Relaxed point defects in Y3Ga5O12 (Ia-3d)

Each is one defect in a periodic cell, named by the atoms that it adds and removes. Nearby atoms may have rearranged, and its site needn't be the most stable one. Unless it was free, the lattice is the bulk crystal's, which may come from another functional.

O in place of one Ga atom (Ga19O49Y12, charge -3), loosely relaxed in r2SCAN:
80
Lattice="6.1412 6.1412 -6.1412 6.1412 6.1412 6.1412 6.1412 -6.1412 -6.1412" pbc="T T T"
O 11.96 0.679 -10.449
Ga 10.741 -0.006 -9.228
O 13.494 2.415 -8.872
O 9.551 1.241 -8.561
Ga 12.263 3.055 -7.687
O 8.552 3.413 -7.394
O 8.02 -0.35 -6.832
O 13.025 4.276 -6.565
O 6.832 -4.314 -6.484
O 11.561 1.864 -6.475
Ga 9.233 -1.531 -6.174
Y 9.193 1.516 -6.199
Ga 12.272 0.015 -6.146
Ga 9.231 4.593 -6.131
Y 15.345 4.591 -6.141
Ga 6.155 6.126 -6.142
Ga 12.289 6.109 -6.11
O 6.922 1.871 -5.7
O 10.456 -0.336 -5.468
O 7.972 5.761 -5.49
O 14.159 6.475 -5.478
O 8.472 -2.63 -4.939
O 14.698 2.722 -4.941
O 9.858 3.359 -4.912
Y 6.169 -3.066 -4.614
Ga 6.135 3.084 -4.6
Y 12.263 3.158 -4.608
O 12.069 5.323 -4.403
O 6.47 -0.675 -4.304
O 12.599 0.678 -4.289
O 9.394 7.494 -3.956
O 8.894 1.159 -3.758
O 15.684 4.903 -3.763
O 13.546 8.576 -3.477
O 4.917 2.404 -3.391
O 7.37 3.71 -3.409
Y 4.613 0.012 -3.077
Ga 7.674 -0.046 -3.067
Y 10.766 -0.027 -3.075
Ga 9.175 2.954 -3.097
Ga 15.355 3.074 -3.087
Y 13.603 6.149 -3.085
Y 7.839 6.25 -3.086
O 4.911 -2.381 -2.75
O 11.036 2.39 -2.717
O 13.522 3.707 -2.722
O 8.899 -1.249 -2.405
O 2.745 1.23 -2.423
O 9.212 4.755 -2.327
O 6.479 0.651 -1.847
O 5.793 5.468 -1.847
O 10.122 5.81 -1.836
O 12.193 7.037 -1.724
Y 6.17 3.099 -1.543
Ga 12.283 3.067 -1.532
Y 12.299 9.152 -1.549
O 9.898 8.899 -1.256
O 8.498 2.636 -1.234
O 3.773 3.392 -1.229
O 4.306 -0.358 -0.701
O 10.463 0.324 -0.691
O 7.912 6.532 -0.619
O 11.666 4.286 -0.301
Y 9.259 4.654 -0.08
Ga 9.257 7.653 -0.069
Ga 9.237 1.526 0.012
Ga 12.291 6.181 -0.041
Y 3.099 1.529 0.054
O 5.494 1.841 0.296
O 6.822 4.308 0.32
O 11.594 10.428 0.325
O 10.481 6.536 0.756
O 9.938 2.747 1.199
Ga 6.14 3.067 1.508
O 8.888 4.919 2.366
O 4.929 3.776 2.705
Ga 3.094 3.036 3.019
Ga 9.22 3.068 3.032
Ga 7.689 6.146 3.045
O 6.498 5.475 4.289

O in place of one Ga atom (Ga19O49Y12, charge -5), loosely relaxed in r2SCAN:
80
Lattice="6.1412 6.1412 -6.1412 6.1412 6.1412 6.1412 6.1412 -6.1412 -6.1412" pbc="T T T"
O 11.713 1.327 -9.414
Ga 10.628 -0.005 -8.959
O 13.689 2.526 -8.775
O 9.283 1.182 -8.43
Ga 12.151 2.856 -7.877
O 8.559 3.427 -7.349
O 7.852 -0.435 -6.902
O 7.462 -3.287 -6.716
O 11.524 1.706 -6.575
O 12.756 4.182 -6.598
Ga 9.004 -1.732 -6.271
Y 9.14 1.392 -6.14
Ga 9.466 4.486 -6.15
Y 15.555 4.651 -6.083
O 6.804 1.773 -5.892
O 10.325 -0.454 -5.657
O 14.058 6.391 -5.484
O 7.139 7.135 -5.142
O 14.678 2.746 -4.968
O 9.996 3.141 -4.962
Y 12.286 2.997 -4.753
O 9.008 5.57 -4.819
Y 6.301 -3.236 -4.715
O 8.665 -2.636 -4.74
Ga 6.112 2.97 -4.643
O 6.479 -0.666 -4.359
O 12.534 0.661 -4.37
O 11.853 5.384 -4.434
O 8.885 1.178 -3.748
O 15.714 4.936 -3.727
O 9.649 7.547 -3.618
O 7.352 3.617 -3.465
O 4.889 2.304 -3.441
O 13.461 8.536 -3.401
Ga 10.552 6.013 -3.285
Y 7.573 6.301 -3.233
Ga 7.691 -0.078 -3.105
Y 4.581 -0.041 -3.139
Ga 15.315 3.039 -3.084
Ga 9.182 3.062 -3.112
Y 13.677 6.143 -3.147
Ga 15.344 9.174 -3.106
O 13.466 3.855 -3.002
Y 10.792 0.059 -2.879
O 4.826 -2.329 -2.793
O 11.078 2.418 -2.719
O 2.679 1.209 -2.534
O 8.917 -1.179 -2.291
O 9.495 4.827 -2.331
O 11.832 6.624 -1.96
O 6.49 0.641 -1.895
O 5.81 5.266 -1.86
Ga 12.277 3.323 -1.659
Y 6.1 3.004 -1.563
Y 12.344 9.406 -1.496
O 8.445 2.705 -1.255
O 3.81 3.352 -1.317
O 9.996 8.916 -1.18
O 4.281 -0.329 -0.877
O 10.349 0.398 -0.728
O 7.928 6.478 -0.669
O 11.409 4.283 -0.334
Ga 6.1 -0.097 -0.106
Ga 12.181 6.1 -0.098
Ga 9.18 7.691 -0.08
Ga 9.111 1.5 -0.035
Y 9.147 4.58 -0.043
Ga 6.046 6.038 -0.042
Y 2.906 1.429 0.16
O 5.476 1.784 0.335
O 6.783 4.248 0.346
O 11.561 10.346 0.394
O 10.391 6.49 0.64
O 9.761 2.676 1.207
Ga 6.064 3.038 1.548
O 8.845 4.887 2.299
O 4.962 3.852 2.772
Ga 7.642 6.108 2.968
Ga 3.157 3.157 3.155
O 6.538 5.415 4.203

O in place of one Ga atom (Ga19O49Y12, charge +2, atomic moments summing to 0.8 μB), loosely relaxed in r2SCAN:
80
Lattice="6.1412 6.1412 -6.1412 6.1412 6.1412 6.1412 6.1412 -6.1412 -6.1412" pbc="T T T"
O 11.968 0.703 -10.412
Ga 10.75 0.006 -9.208
Ga 9.211 3.053 -9.184
O 13.607 2.374 -8.871
O 9.525 1.207 -8.515
Ga 12.318 3.055 -7.68
O 8.522 3.435 -7.348
O 7.902 -0.358 -6.832
O 6.831 -4.274 -6.496
O 11.617 1.814 -6.51
O 12.973 4.315 -6.477
Y 9.213 1.535 -6.181
Ga 6.157 -6.107 -6.114
Ga 9.19 -1.548 -6.133
Ga 9.23 4.625 -6.108
Y 15.362 4.63 -6.102
Ga 6.16 -0.074 -5.987
O 6.722 1.793 -5.923
O 10.418 -0.336 -5.49
O 14.107 6.51 -5.476
O 8.04 5.874 -5.4
O 8.63 -2.828 -4.872
O 14.673 2.724 -4.924
O 9.916 3.391 -4.922
Y 6.148 -3.114 -4.598
Ga 6.121 3.033 -4.64
Y 12.291 2.991 -4.621
O 12.047 5.375 -4.456
O 12.616 0.655 -4.313
O 6.506 -0.741 -4.236
O 8.853 1.211 -3.817
O 15.677 4.94 -3.767
O 7.375 3.716 -3.458
O 9.835 7.241 -3.501
O 4.901 2.382 -3.427
O 13.474 8.496 -3.367
Y 4.596 -0.019 -3.061
Y 10.757 0.035 -3.067
Ga 9.204 2.99 -3.131
Ga 15.346 3.082 -3.104
Y 13.823 6.114 -3.106
Ga 9.214 -2.909 -2.992
Ga 7.677 0.034 -3.043
Y 7.677 6.097 -3.042
O 10.747 6.346 -2.985
O 13.497 3.767 -2.76
O 4.934 -2.432 -2.732
O 11.054 2.362 -2.745
O 2.728 1.24 -2.416
O 8.877 -1.153 -2.328
O 9.427 4.74 -2.259
O 11.653 6.882 -2.112
O 6.467 0.739 -1.864
O 5.827 5.444 -1.864
Y 6.131 3.095 -1.551
Ga 12.265 3.1 -1.551
Y 12.298 9.365 -1.542
O 8.522 2.741 -1.253
O 3.728 3.444 -1.269
O 9.916 8.922 -1.214
O 4.295 -0.336 -0.732
O 10.46 0.355 -0.664
O 7.995 6.472 -0.681
O 11.597 4.314 -0.322
Y 3.059 1.539 -0.15
Ga 6.14 0.049 -0.087
Ga 9.227 1.549 -0.006
Ga 6.142 6.116 -0.008
Ga 9.23 7.68 -0.018
Y 9.188 4.598 0.085
O 5.4 1.84 0.339
O 6.816 4.279 0.353
O 11.63 10.48 0.362
O 10.454 6.465 0.68
O 9.886 2.719 1.254
Ga 6.118 3.046 1.544
O 8.873 4.893 2.418
O 4.91 3.8 2.743
Ga 7.677 6.141 3.06
O 6.495 5.496 4.322

O in place of one Ga atom (Ga19O49Y12, charge -2, atomic moments summing to 0.9 μB), loosely relaxed in r2SCAN:
80
Lattice="6.1412 6.1412 -6.1412 6.1412 6.1412 6.1412 6.1412 -6.1412 -6.1412" pbc="T T T"
O 11.943 0.673 -10.459
Ga 10.738 -0.01 -9.223
O 13.478 2.391 -8.878
O 9.55 1.233 -8.549
Ga 12.26 3.06 -7.692
O 8.542 3.401 -7.383
O 8.007 -0.331 -6.83
O 13.031 4.283 -6.581
O 6.814 -4.318 -6.483
O 11.579 1.857 -6.477
Ga 9.223 -1.524 -6.177
Y 9.215 1.517 -6.196
Ga 6.155 0.021 -6.141
Ga 9.224 4.592 -6.135
Y 15.336 4.606 -6.146
Ga 12.293 6.114 -6.111
O 6.898 1.868 -5.726
O 10.47 -0.346 -5.481
O 7.962 5.761 -5.498
O 14.163 6.506 -5.5
O 8.451 -2.622 -4.949
O 14.677 2.743 -4.919
O 9.867 3.366 -4.91
Y 6.158 -3.073 -4.614
Ga 6.167 3.099 -4.588
Y 12.278 3.158 -4.615
O 12.095 5.334 -4.401
O 6.461 -0.683 -4.305
O 12.617 0.666 -4.302
O 9.368 7.49 -3.949
O 8.888 1.143 -3.771
O 15.666 4.912 -3.754
O 4.935 2.424 -3.39
O 7.426 3.741 -3.392
O 13.517 8.54 -3.428
Ga 7.672 -0.059 -3.066
Y 4.612 0.008 -3.054
Y 10.772 -0.049 -3.096
Ga 9.193 2.922 -3.114
Ga 15.353 3.077 -3.073
Y 13.641 6.128 -3.096
Y 7.783 6.246 -3.144
Ga 15.351 9.196 -3.083
O 4.899 -2.381 -2.751
O 11.038 2.379 -2.736
O 13.518 3.714 -2.7
O 8.898 -1.262 -2.409
O 2.747 1.225 -2.422
O 9.456 4.891 -2.447
O 5.819 5.464 -1.86
O 6.493 0.673 -1.847
O 10.11 5.955 -1.823
O 12.081 6.92 -1.727
Y 6.164 3.089 -1.534
Ga 12.269 3.059 -1.53
Y 12.265 9.144 -1.536
O 8.562 2.729 -1.251
O 3.779 3.401 -1.231
O 9.891 8.881 -1.238
O 4.305 -0.359 -0.694
O 10.46 0.327 -0.715
O 7.958 6.491 -0.637
O 11.609 4.286 -0.32
Y 3.089 1.538 0.049
Ga 9.25 1.541 -0.017
Y 9.255 4.642 0.009
Ga 6.15 6.145 -0.015
Ga 9.231 7.678 -0.009
Ga 12.284 12.262 -0.017
O 5.488 1.842 0.301
O 6.847 4.29 0.329
O 11.593 10.427 0.335
O 10.456 6.527 0.776
O 9.912 2.745 1.211
Ga 6.143 3.053 1.52
O 8.88 4.903 2.371
O 4.919 3.753 2.708
Ga 3.076 3.029 3.019
Ga 7.685 6.138 3.054
O 6.488 5.444 4.281

O in place of one Ga atom (Ga19O49Y12, charge -4, atomic moments summing to 0.9 μB), loosely relaxed in r2SCAN:
80
Lattice="6.1412 6.1412 -6.1412 6.1412 6.1412 6.1412 6.1412 -6.1412 -6.1412" pbc="T T T"
O 11.729 1.202 -9.686
Ga 10.644 -0.017 -9.017
O 13.627 2.497 -8.835
O 9.334 1.178 -8.437
Ga 12.214 2.969 -7.804
O 8.551 3.397 -7.387
O 7.893 -0.443 -6.862
O 7.266 -3.552 -6.674
O 11.554 1.751 -6.586
O 12.847 4.236 -6.546
Ga 9.119 -1.641 -6.193
Ga 9.419 4.491 -6.212
Y 9.151 1.434 -6.141
Y 15.517 4.653 -6.111
O 6.834 1.779 -5.837
O 10.377 -0.395 -5.545
O 14.064 6.43 -5.461
O 7.219 6.858 -5.241
O 9.982 3.21 -4.979
O 14.667 2.744 -4.944
O 8.751 5.55 -4.949
O 8.634 -2.699 -4.806
Y 6.26 -3.225 -4.722
Y 12.28 3.021 -4.709
Ga 6.103 2.996 -4.626
O 12.576 0.698 -4.359
O 11.834 5.429 -4.387
O 6.483 -0.707 -4.34
O 8.87 1.201 -3.758
O 15.69 4.917 -3.725
O 9.604 7.479 -3.653
O 4.884 2.323 -3.408
O 7.336 3.654 -3.434
O 13.482 8.524 -3.422
Y 7.566 6.233 -3.176
Ga 7.692 -0.057 -3.102
Y 4.589 -0.034 -3.128
Ga 15.306 3.047 -3.075
Ga 9.177 3.074 -3.119
Ga 10.646 6.096 -3.14
Y 13.723 6.142 -3.134
Y 10.794 0.04 -2.915
O 13.455 3.851 -2.942
O 4.852 -2.362 -2.776
O 11.043 2.43 -2.748
O 2.7 1.204 -2.494
O 9.508 4.869 -2.37
O 8.904 -1.21 -2.349
O 6.498 0.654 -1.885
O 11.896 6.743 -1.896
O 5.778 5.302 -1.817
Y 6.105 3.028 -1.555
Ga 12.235 3.287 -1.646
Y 12.317 9.357 -1.498
O 8.455 2.737 -1.256
O 3.758 3.371 -1.277
O 9.935 8.896 -1.215
O 4.314 -0.345 -0.851
O 10.316 0.382 -0.769
O 7.943 6.484 -0.672
O 11.424 4.337 -0.357
Ga 6.114 -0.052 -0.07
Ga 9.131 1.517 -0.045
Y 9.162 4.592 -0.033
Ga 6.085 6.08 -0.023
Ga 12.22 6.114 -0.047
Ga 9.183 7.698 -0.047
Y 2.945 1.442 0.063
O 5.465 1.805 0.325
O 6.791 4.269 0.357
O 11.511 10.3 0.365
O 10.408 6.51 0.662
O 9.791 2.704 1.19
Ga 6.087 3.043 1.544
O 8.872 4.893 2.31
O 4.928 3.792 2.752
Ga 9.208 3.026 3.026
Ga 7.655 6.104 2.992
Ga 3.125 3.116 3.117
O 6.513 5.362 4.156

Y in place of one O atom (Ga20O47Y13, charge +1), loosely relaxed in r2SCAN:
80
Lattice="6.1412 6.1412 -6.1412 6.1412 6.1412 6.1412 6.1412 -6.1412 -6.1412" pbc="T T T"
O 11.944 0.693 -10.413
Ga 9.23 -2.993 -9.163
Ga 10.745 0.043 -9.148
O 13.525 2.38 -8.866
O 9.518 1.262 -8.528
Ga 12.287 3.065 -7.676
O 8.516 3.452 -7.419
O 7.898 -0.303 -6.867
O 6.805 -4.363 -6.687
O 11.425 1.982 -6.48
O 12.975 4.305 -6.5
Ga 9.096 -1.526 -6.161
Y 9.164 1.592 -6.172
Ga 9.149 4.633 -6.166
Y 15.309 4.501 -6.085
Ga 6.196 -0.023 -6.02
Ga 12.079 0.054 -6.044
Ga 6.039 6.034 -6.014
O 6.789 1.856 -5.85
O 10.271 -0.322 -5.436
O 7.959 5.852 -5.449
O 14.106 6.436 -5.427
O 8.456 -2.771 -4.952
O 9.814 3.453 -4.922
O 14.564 2.762 -4.796
Y 6.118 -3.124 -4.589
Ga 6.094 3.001 -4.571
Y 12.186 3.185 -4.614
O 6.493 -0.723 -4.254
O 11.979 5.451 -4.329
O 8.837 1.224 -3.797
O 15.696 4.955 -3.702
O 9.542 7.378 -3.742
O 4.881 2.365 -3.359
O 7.316 3.753 -3.393
O 13.483 8.487 -3.374
Ga 10.697 6.046 -3.228
Ga 9.195 -3.01 -3.138
Y 10.698 -0.053 -3.091
Ga 7.67 0.018 -3.052
Ga 9.135 3.03 -3.13
Y 13.83 6.161 -3.076
Y 4.61 -0.112 -2.96
Y 7.667 6.124 -3.044
O 4.93 -2.424 -2.765
O 10.971 2.431 -2.766
O 13.476 3.87 -2.671
O 9.567 4.824 -2.465
O 8.863 -1.221 -2.416
O 2.849 1.213 -2.325
O 6.481 0.689 -1.825
O 5.813 5.543 -1.761
O 11.642 6.814 -1.778
Ga 12.178 3.183 -1.578
Y 12.347 9.363 -1.565
Y 6.14 3.069 -1.517
O 8.525 2.611 -1.286
O 9.973 9.047 -1.328
O 3.754 3.456 -1.197
Ga 9.997 7.331 -0.871
O 8.378 6.474 -0.841
O 10.414 0.251 -0.679
O 4.322 -0.371 -0.643
O 11.596 4.3 -0.27
Y 9.271 4.377 -0.122
Ga 6.177 0.003 -0.024
Ga 9.193 1.435 -0.023
Y 3.159 1.54 0.027
O 6.969 4.184 0.283
O 5.447 1.818 0.357
O 11.53 10.386 0.435
O 10.494 6.548 0.725
O 9.926 2.614 1.191
Y 8.256 6.759 1.427
Ga 6.194 3.07 1.513
O 8.977 4.875 2.245
O 4.927 3.809 2.639
Ga 9.2 3.106 3.013
Ga 7.123 7.023 3.813
O 6.433 5.408 4.453

Y in place of one O atom (Ga20O47Y13, charge +3), loosely relaxed in r2SCAN:
80
Lattice="6.1412 6.1412 -6.1412 6.1412 6.1412 6.1412 6.1412 -6.1412 -6.1412" pbc="T T T"
Ga 12.24 -0.008 -12.227
O 11.916 0.706 -10.406
Ga 9.097 -2.817 -9.069
Ga 10.732 0.087 -9.144
O 13.511 2.375 -8.869
O 9.528 1.28 -8.437
Ga 12.311 3.018 -7.638
O 8.503 3.458 -7.364
O 8.024 -0.338 -6.766
O 12.897 4.386 -6.583
O 6.811 -4.35 -6.466
O 11.721 1.812 -6.331
Ga 9.259 -1.521 -6.057
Ga 6.238 -0.108 -6.112
Y 9.204 1.56 -6.12
Ga 9.137 4.627 -6.11
Y 15.309 4.634 -6.126
O 6.798 1.809 -5.848
O 10.501 -0.316 -5.385
O 7.988 5.858 -5.371
O 14.09 6.511 -5.43
O 8.564 -2.795 -4.904
O 9.845 3.456 -4.881
O 14.391 3.157 -4.765
Y 6.109 -3.114 -4.578
Ga 6.052 2.99 -4.621
Y 12.184 3.257 -4.589
O 12.017 5.462 -4.407
O 6.401 -0.715 -4.238
O 8.832 1.21 -3.789
O 15.682 5.028 -3.679
O 4.658 2.277 -3.61
O 7.27 3.67 -3.391
O 13.489 8.574 -3.382
Ga 10.75 5.887 -3.279
O 9.541 7.3 -3.302
Ga 9.153 -2.971 -3.056
Ga 7.617 0.034 -3.074
Ga 9.14 2.987 -3.077
Y 7.588 6.063 -3.098
Y 13.811 6.222 -3.054
Ga 15.325 9.22 -3.055
Y 10.659 -0.02 -2.995
Y 4.616 -0.199 -2.814
O 11.071 2.298 -2.796
O 4.873 -2.459 -2.664
O 13.408 3.901 -2.587
O 2.633 1.251 -2.492
O 8.818 -1.182 -2.375
O 9.55 4.814 -2.406
O 11.79 6.757 -1.915
O 6.439 0.778 -1.85
O 5.798 5.481 -1.811
Ga 12.231 2.991 -1.518
Y 6.097 3.076 -1.522
Y 12.309 9.307 -1.504
Ga 9.905 7.165 -1.334
O 8.519 2.672 -1.237
O 3.769 3.45 -1.212
O 9.881 8.959 -1.146
O 10.431 0.342 -0.667
O 8.133 6.48 -0.676
O 4.244 -0.308 -0.631
O 11.599 4.204 -0.294
Y 2.967 1.553 -0.137
Ga 6.166 0.071 -0.039
Ga 9.202 1.508 0.031
Y 9.241 4.458 -0.027
Ga 6.156 6.089 -0.007
O 6.823 4.267 0.322
O 10.538 6.399 0.296
O 5.372 1.84 0.378
O 11.594 10.46 0.388
O 9.868 2.698 1.276
Y 8.962 7.402 1.269
Ga 6.089 3.069 1.555
O 8.913 5.031 2.309
O 4.87 3.764 2.759
Ga 7.409 6.105 2.974
O 6.44 5.425 4.364

Y in place of one O atom (Ga20O47Y13, charge +5), loosely relaxed in r2SCAN:
80
Lattice="6.1412 6.1412 -6.1412 6.1412 6.1412 6.1412 6.1412 -6.1412 -6.1412" pbc="T T T"
O 11.974 0.657 -10.47
Ga 10.692 -0.024 -9.347
Ga 9.293 3.014 -9.246
O 13.516 2.333 -8.858
O 9.591 1.221 -8.515
Ga 12.329 3.057 -7.647
O 8.582 3.613 -7.339
O 7.978 -0.287 -6.851
O 6.815 -4.306 -6.47
Ga 12.059 -0.048 -6.474
O 12.98 4.353 -6.491
O 11.739 1.818 -6.317
Ga 9.173 -1.498 -6.168
Y 15.31 4.639 -6.173
Y 9.14 1.558 -6.131
Ga 9.444 4.623 -5.906
O 7.998 5.804 -5.907
O 6.801 1.861 -5.848
O 10.437 -0.286 -5.468
O 14.109 6.515 -5.446
O 8.502 -2.684 -4.927
O 14.481 2.427 -4.834
O 9.95 3.339 -4.826
Ga 6.128 3.138 -4.686
Y 6.153 -3.048 -4.614
Y 12.222 3.39 -4.599
O 6.457 -0.681 -4.355
O 11.897 5.57 -4.351
O 15.638 4.881 -3.863
O 8.83 1.227 -3.773
O 9.478 7.334 -3.827
O 4.879 2.428 -3.481
O 7.391 3.799 -3.508
O 13.536 8.588 -3.376
Ga 9.149 -3.072 -3.107
Y 4.678 0.024 -3.124
Ga 7.626 0 -3.109
Ga 9.172 3.013 -3.068
Ga 15.339 3.098 -3.066
Y 7.663 6.142 -3.071
Ga 10.715 6.187 -3.083
Y 13.805 6.195 -3.067
Y 10.562 -0.092 -3.026
O 11.212 2.201 -2.864
O 13.512 3.799 -2.758
O 4.952 -2.43 -2.707
O 8.78 -1.238 -2.382
O 2.68 1.12 -2.376
O 9.568 4.88 -2.443
O 5.747 5.359 -1.986
O 6.464 0.734 -1.88
O 11.893 6.847 -1.847
Ga 2.089 -0.683 -1.734
Y 6.104 3.036 -1.642
Ga 12.311 3.009 -1.58
Y 12.182 9.142 -1.579
O 8.477 2.755 -1.252
O 3.734 3.443 -1.261
O 9.856 8.918 -1.245
O 4.322 -0.303 -0.682
O 10.374 0.352 -0.722
O 7.939 6.444 -0.633
O 11.619 4.291 -0.418
Y 9.362 4.568 -0.166
Ga 9.238 7.68 -0.118
Ga 6.184 0.11 -0.038
Ga 12.154 0.094 -0.018
Y 3.118 1.648 0.018
Ga 9.164 1.565 0.001
Ga 12.287 6.135 -0.033
O 11.625 10.508 0.205
O 5.529 1.978 0.298
O 6.827 4.668 0.675
O 10.373 6.461 0.68
O 9.902 2.771 1.189
Ga 6.155 3.161 1.566
Y 7.598 6.494 2.005
O 8.92 4.927 2.628
O 4.827 3.72 2.731
O 6.472 5.633 3.904

Y in place of one O atom (Ga20O47Y13, charge -1), loosely relaxed in r2SCAN:
80
Lattice="6.1412 6.1412 -6.1412 6.1412 6.1412 6.1412 6.1412 -6.1412 -6.1412" pbc="T T T"
Ga 12.184 -0.093 -12.128
O 11.925 0.74 -10.403
Ga 9.212 -3.032 -9.188
Ga 10.732 0.027 -9.176
O 13.491 2.415 -8.915
O 9.508 1.256 -8.556
Ga 12.286 3.105 -7.705
O 8.466 3.399 -7.345
O 7.921 -0.347 -6.888
O 6.844 -4.439 -6.67
O 11.422 2.008 -6.528
O 12.966 4.33 -6.506
Ga 9.12 -1.529 -6.172
Y 9.147 1.563 -6.178
Ga 6.16 -0.07 -6.055
Ga 12.054 0.134 -6.091
Y 15.31 4.536 -6.13
Ga 9.121 4.619 -6.143
O 6.909 1.763 -5.777
O 10.293 -0.316 -5.455
O 7.965 5.855 -5.411
O 14.098 6.46 -5.42
O 8.448 -2.769 -4.983
O 9.839 3.428 -4.949
O 14.524 2.688 -4.835
Ga 5.955 2.895 -4.652
Y 6.062 -3.071 -4.623
Y 12.184 3.208 -4.637
O 6.567 -0.762 -4.276
O 11.933 5.483 -4.305
O 8.868 1.218 -3.823
O 9.565 7.413 -3.793
O 15.688 4.928 -3.718
O 7.255 3.696 -3.465
O 13.459 8.476 -3.374
O 4.859 2.311 -3.303
Ga 9.181 -2.981 -3.193
Ga 9.097 3.023 -3.205
Y 10.694 -0.04 -3.069
Ga 7.66 0.066 -3.071
Ga 10.709 6.152 -3.108
Y 7.705 6.214 -3.019
Y 13.796 6.153 -3.049
Y 4.583 -0.134 -2.947
O 4.893 -2.415 -2.772
O 10.976 2.407 -2.82
O 13.498 3.821 -2.734
O 9.531 4.831 -2.579
O 8.849 -1.152 -2.431
O 2.85 1.247 -2.28
O 6.465 0.686 -1.822
O 5.829 5.562 -1.783
O 11.812 6.776 -1.772
Ga 12.265 3.021 -1.646
Y 6.169 3.092 -1.556
Y 12.267 9.277 -1.553
O 9.906 9.154 -1.496
O 8.528 2.594 -1.356
O 3.782 3.472 -1.212
O 8.615 6.587 -0.861
O 4.308 -0.377 -0.599
O 10.393 0.317 -0.634
O 11.68 4.202 -0.404
Y 9.383 4.46 -0.344
Ga 10.125 7.766 -0.246
Ga 6.157 0.036 0.005
Y 3.17 1.546 0.023
Ga 9.158 1.508 0.006
O 5.489 1.877 0.337
O 7.128 4.22 0.268
O 11.506 10.438 0.467
O 10.439 5.94 0.957
O 9.845 2.753 1.194
Y 8.23 6.602 1.369
Ga 6.265 3.144 1.485
O 4.96 3.866 2.562
O 8.695 4.964 2.692
Ga 9.124 3.147 3.059
Ga 7.208 6.794 3.778
O 6.354 5.335 4.52

Y in place of one O atom (Ga20O47Y13, charge +2, atomic moments summing to 0.8 μB), loosely relaxed in r2SCAN:
80
Lattice="6.1412 6.1412 -6.1412 6.1412 6.1412 6.1412 6.1412 -6.1412 -6.1412" pbc="T T T"
O 11.947 0.704 -10.441
Ga 9.229 -2.989 -9.166
Ga 10.727 0.051 -9.215
O 13.526 2.361 -8.866
O 9.542 1.263 -8.504
Ga 12.315 3.023 -7.643
O 8.526 3.444 -7.407
O 7.918 -0.295 -6.839
O 6.817 -4.372 -6.716
O 12.951 4.303 -6.484
O 11.605 1.849 -6.386
Ga 9.111 -1.527 -6.152
Ga 12.058 -0.075 -6.205
Y 9.18 1.588 -6.156
Ga 9.16 4.634 -6.163
Y 15.297 4.5 -6.084
Ga 6.194 -0.012 -6.013
Ga 6.039 6.034 -6.03
O 6.804 1.852 -5.847
O 7.96 5.848 -5.456
O 10.335 -0.334 -5.434
O 14.104 6.439 -5.422
O 8.452 -2.762 -4.948
O 9.855 3.441 -4.937
O 14.553 2.761 -4.792
Y 6.115 -3.114 -4.567
Ga 6.098 3.001 -4.58
Y 12.201 3.231 -4.571
O 11.989 5.481 -4.323
O 6.464 -0.717 -4.244
O 8.844 1.216 -3.793
O 9.54 7.38 -3.751
O 15.673 4.957 -3.72
O 4.885 2.37 -3.361
O 7.34 3.738 -3.411
O 13.49 8.513 -3.391
Ga 10.703 6.062 -3.227
Ga 9.186 -3.012 -3.135
Ga 7.655 0.02 -3.055
Ga 9.145 3.029 -3.122
Y 7.676 6.109 -3.091
Y 13.829 6.177 -3.063
Y 10.662 -0.068 -3.045
Y 4.607 -0.125 -2.935
O 4.933 -2.453 -2.708
O 10.97 2.426 -2.735
O 13.469 3.876 -2.666
O 9.578 4.834 -2.46
O 8.833 -1.226 -2.407
O 2.825 1.214 -2.371
O 5.801 5.491 -1.861
O 6.479 0.697 -1.822
O 11.638 6.826 -1.771
Ga 12.182 3.192 -1.557
Y 12.345 9.357 -1.557
Y 6.135 3.043 -1.544
O 8.497 2.64 -1.252
O 9.955 9.044 -1.327
O 3.75 3.455 -1.202
Ga 9.965 7.324 -0.892
O 8.318 6.468 -0.827
O 10.402 0.253 -0.681
O 4.319 -0.346 -0.633
O 11.599 4.309 -0.255
Y 9.302 4.381 -0.114
Ga 6.181 0.018 -0.02
Ga 9.187 1.44 -0.014
Y 3.148 1.548 0.02
O 5.466 1.852 0.348
O 6.884 4.319 0.303
O 11.528 10.388 0.432
O 10.474 6.557 0.709
O 9.927 2.617 1.201
Y 8.269 6.77 1.409
Ga 6.176 3.099 1.519
O 8.993 4.88 2.233
O 4.913 3.813 2.656
Ga 9.204 3.109 3.024
Ga 7.106 7.013 3.786
O 6.421 5.411 4.442
